Relaxed structures from a DFT study of CH3OH adsorbed on Al/Ni-terminated NiAl(110)

They can include metastable forms and reference structures, such as a clean host or a free molecule. Learned potentials proposed many of the starting structures, and made any amorphous part.

A slab (Al32CH4Ni32O), relaxed in rev-vdW-DF2 with the first 32 atoms held:
70
Lattice="9.9787 0 0 -3.3262 9.408 0 0 0 22.5" pbc="T T F"
Ni 0 0 6
Al 2.495 0 6
Ni 4.989 0 6
Al 7.484 0 6
Al -0.832 2.352 6
Ni 1.663 2.352 6
Al 4.158 2.352 6
Ni 6.652 2.352 6
Ni -1.663 4.704 6
Al 0.832 4.704 6
Ni 3.326 4.704 6
Al 5.821 4.704 6
Al -2.495 7.056 6
Ni 0 7.056 6
Al 2.495 7.056 6
Ni 4.989 7.056 6
Al 0.832 1.176 8.037
Ni 3.326 1.176 8.037
Al 5.821 1.176 8.037
Ni 8.316 1.176 8.037
Ni 0 3.528 8.037
Al 2.495 3.528 8.037
Ni 4.989 3.528 8.037
Al 7.484 3.528 8.037
Al -0.832 5.88 8.037
Ni 1.663 5.88 8.037
Al 4.158 5.88 8.037
Ni 6.653 5.88 8.037
Ni -1.663 8.232 8.037
Al 0.832 8.232 8.037
Ni 3.326 8.232 8.037
Al 5.821 8.232 8.037
Ni 4.99 0 10.025
Ni 6.65 2.353 10.025
Ni -1.664 4.706 10.024
Ni 3.328 4.707 10.024
Ni 0 7.054 10.027
Ni 4.99 7.056 10.025
Al 4.156 9.404 10.05
Ni 0.007 0.013 10.055
Ni 1.651 2.337 10.054
Al 4.158 2.355 10.052
Al 9.146 2.353 10.059
Al 0.835 4.706 10.051
Al 5.822 4.704 10.058
Al 2.494 7.057 10.059
Al 7.481 7.056 10.053
Al -0.83 9.405 10.056
Ni 3.331 1.174 11.965
Ni 8.305 1.172 11.96
Ni -0.001 3.538 11.965
Ni 4.994 3.528 11.981
Ni 1.663 5.882 11.982
Ni 6.654 5.878 11.981
Ni -1.658 8.225 11.969
Ni 3.326 8.232 11.981
Al 2.501 3.535 12.13
Al 5.819 8.225 12.148
Al 5.821 1.176 12.153
Al 7.492 3.524 12.162
Al -0.831 5.878 12.156
Al 4.159 5.88 12.155
Al 0.83 8.234 12.158
Al 0.841 1.161 12.306
O 0.614 1.323 14.321
H 0.027 2.106 14.428
H 2.315 0.456 15.063
H 2.296 2.243 15.202
C 1.695 1.328 15.297
H 1.264 1.238 16.302

A slab (Al32CH4Ni32O), relaxed in rev-vdW-DF2 with the first 32 atoms held:
70
Lattice="9.9787 0 0 -3.3262 9.408 0 0 0 22.5" pbc="T T F"
Ni 0 0 6
Al 2.495 0 6
Ni 4.989 0 6
Al 7.484 0 6
Al -0.832 2.352 6
Ni 1.663 2.352 6
Al 4.158 2.352 6
Ni 6.652 2.352 6
Ni -1.663 4.704 6
Al 0.832 4.704 6
Ni 3.326 4.704 6
Al 5.821 4.704 6
Al -2.495 7.056 6
Ni 0 7.056 6
Al 2.495 7.056 6
Ni 4.989 7.056 6
Al 0.832 1.176 8.037
Ni 3.326 1.176 8.037
Al 5.821 1.176 8.037
Ni 8.316 1.176 8.037
Ni 0 3.528 8.037
Al 2.495 3.528 8.037
Ni 4.989 3.528 8.037
Al 7.484 3.528 8.037
Al -0.832 5.88 8.037
Ni 1.663 5.88 8.037
Al 4.158 5.88 8.037
Ni 6.653 5.88 8.037
Ni -1.663 8.232 8.037
Al 0.832 8.232 8.037
Ni 3.326 8.232 8.037
Al 5.821 8.232 8.037
Al 2.496 0.004 10.05
Ni 4.989 0 10.025
Ni 1.663 2.353 10.025
Ni 6.652 2.354 10.027
Ni -1.662 4.702 10.025
Ni 3.324 4.702 10.024
Ni 0.002 7.055 10.025
Al 7.483 0.003 10.056
Al -0.829 2.353 10.053
Al 4.158 2.351 10.059
Al 0.83 4.704 10.058
Al 5.817 4.702 10.051
Al -2.493 7.055 10.059
Al 2.495 7.053 10.052
Ni 5.001 7.071 10.054
Ni 6.645 9.395 10.055
Ni 3.327 1.176 11.981
Ni 8.311 1.183 11.969
Ni -0.002 3.53 11.981
Ni 4.99 3.526 11.982
Ni 1.659 5.88 11.981
Ni 6.653 5.87 11.965
Ni -1.652 8.236 11.96
Ni 3.321 8.234 11.965
Al 0.834 1.184 12.148
Al 4.152 5.873 12.13
Al 5.823 1.174 12.158
Al 2.493 3.528 12.155
Al 7.484 3.53 12.156
Al -0.839 5.884 12.162
Al 0.832 8.232 12.154
Al 5.813 8.247 12.306
O 6.038 8.085 14.321
H 6.6 7.284 14.431
H 4.375 9.018 15.068
H 4.322 7.231 15.203
C 4.96 8.121 15.299
H 5.396 8.191 16.303

A slab (Al32CH4Ni32O), relaxed in rev-vdW-DF2 with the first 32 atoms held:
70
Lattice="9.9787 0 0 -3.3262 9.408 0 0 0 22.5" pbc="T T F"
Ni 0 0 6
Al 2.495 0 6
Ni 4.989 0 6
Al 7.484 0 6
Al -0.832 2.352 6
Ni 1.663 2.352 6
Al 4.158 2.352 6
Ni 6.652 2.352 6
Ni -1.663 4.704 6
Al 0.832 4.704 6
Ni 3.326 4.704 6
Al 5.821 4.704 6
Al -2.495 7.056 6
Ni 0 7.056 6
Al 2.495 7.056 6
Ni 4.989 7.056 6
Al 0.832 1.176 8.037
Ni 3.326 1.176 8.037
Al 5.821 1.176 8.037
Ni 8.316 1.176 8.037
Ni 0 3.528 8.037
Al 2.495 3.528 8.037
Ni 4.989 3.528 8.037
Al 7.484 3.528 8.037
Al -0.832 5.88 8.037
Ni 1.663 5.88 8.037
Al 4.158 5.88 8.037
Ni 6.653 5.88 8.037
Ni -1.663 8.232 8.037
Al 0.832 8.232 8.037
Ni 3.326 8.232 8.037
Al 5.821 8.232 8.037
Ni 0.001 0 10.025
Ni 4.987 0.002 10.025
Al 7.488 0.003 10.05
Ni 1.662 2.349 10.024
Ni 6.653 2.351 10.025
Ni -1.661 4.705 10.027
Ni -0.001 7.056 10.025
Al -0.832 2.352 10.059
Al 4.155 2.351 10.051
Al 0.831 4.699 10.051
Ni 3.336 4.72 10.054
Al 5.824 4.704 10.056
Ni 4.98 7.045 10.055
Al -2.495 7.059 10.053
Al 2.493 7.057 10.059
Al -0.83 9.407 10.058
Ni 3.329 1.172 11.981
Ni 8.316 1.176 11.981
Ni -0.002 3.527 11.982
Ni 4.993 3.523 11.964
Ni 1.654 5.877 11.966
Ni 6.661 5.878 11.969
Ni -1.659 8.231 11.981
Ni 3.327 8.245 11.96
Al 2.491 3.52 12.131
Al 5.828 8.237 12.148
Al 0.832 1.174 12.155
Al 5.822 1.177 12.154
Al 7.481 3.529 12.157
Al -0.829 5.88 12.156
Al 0.839 8.225 12.162
Al 4.176 5.878 12.305
O 3.953 6.025 14.32
H 2.997 6.22 14.442
H 5.493 4.905 15.075
H 3.895 4.1 15.183
C 4.43 5.053 15.295
H 4.298 5.469 16.302

A slab (Al32CH4Ni32O), relaxed in rev-vdW-DF2 with the first 32 atoms held:
70
Lattice="9.9787 0 0 -3.3262 9.408 0 0 0 22.5" pbc="T T F"
Ni 0 0 6
Al 2.495 0 6
Ni 4.989 0 6
Al 7.484 0 6
Al -0.832 2.352 6
Ni 1.663 2.352 6
Al 4.158 2.352 6
Ni 6.652 2.352 6
Ni -1.663 4.704 6
Al 0.832 4.704 6
Ni 3.326 4.704 6
Al 5.821 4.704 6
Al -2.495 7.056 6
Ni 0 7.056 6
Al 2.495 7.056 6
Ni 4.989 7.056 6
Al 0.832 1.176 8.037
Ni 3.326 1.176 8.037
Al 5.821 1.176 8.037
Ni 8.316 1.176 8.037
Ni 0 3.528 8.037
Al 2.495 3.528 8.037
Ni 4.989 3.528 8.037
Al 7.484 3.528 8.037
Al -0.832 5.88 8.037
Ni 1.663 5.88 8.037
Al 4.158 5.88 8.037
Ni 6.653 5.88 8.037
Ni -1.663 8.232 8.037
Al 0.832 8.232 8.037
Ni 3.326 8.232 8.037
Al 5.821 8.232 8.037
Ni 4.989 0.001 10.047
Ni 1.663 2.351 10.038
Ni 6.652 2.357 10.02
Ni -1.661 4.703 10.031
Ni 3.332 4.704 10.02
Ni -0.006 7.054 10.019
Ni 4.988 7.058 10.031
Ni -3.324 9.403 10.02
Al 2.506 0.015 10.085
Al 7.485 0.001 10.054
Al 4.149 2.337 10.086
Al -0.832 2.352 10.056
Al 0.832 4.703 10.054
Al 5.823 4.706 10.055
Al 2.495 7.055 10.055
Al 7.482 7.053 10.056
Ni 8.315 1.175 11.98
Ni 0.006 3.526 11.985
Ni 5.002 3.542 11.98
Ni 1.665 5.874 11.978
Ni 6.652 5.878 11.985
Ni -1.669 8.22 11.98
Ni 3.326 8.236 11.981
Al 0.806 1.167 12.122
Ni 3.332 1.179 12.087
Al 5.848 1.188 12.138
Al 2.499 3.55 12.126
Al 0.837 8.196 12.127
Al 7.489 3.528 12.161
Al -0.829 5.878 12.162
Al 4.157 5.883 12.161
Al 5.821 8.233 12.161
O 3.353 0.859 14.433
H 2.582 0.261 14.499
H 2.274 2.496 15.216
H 4.06 2.619 15.191
C 3.215 1.943 15.373
H 3.259 1.564 16.405
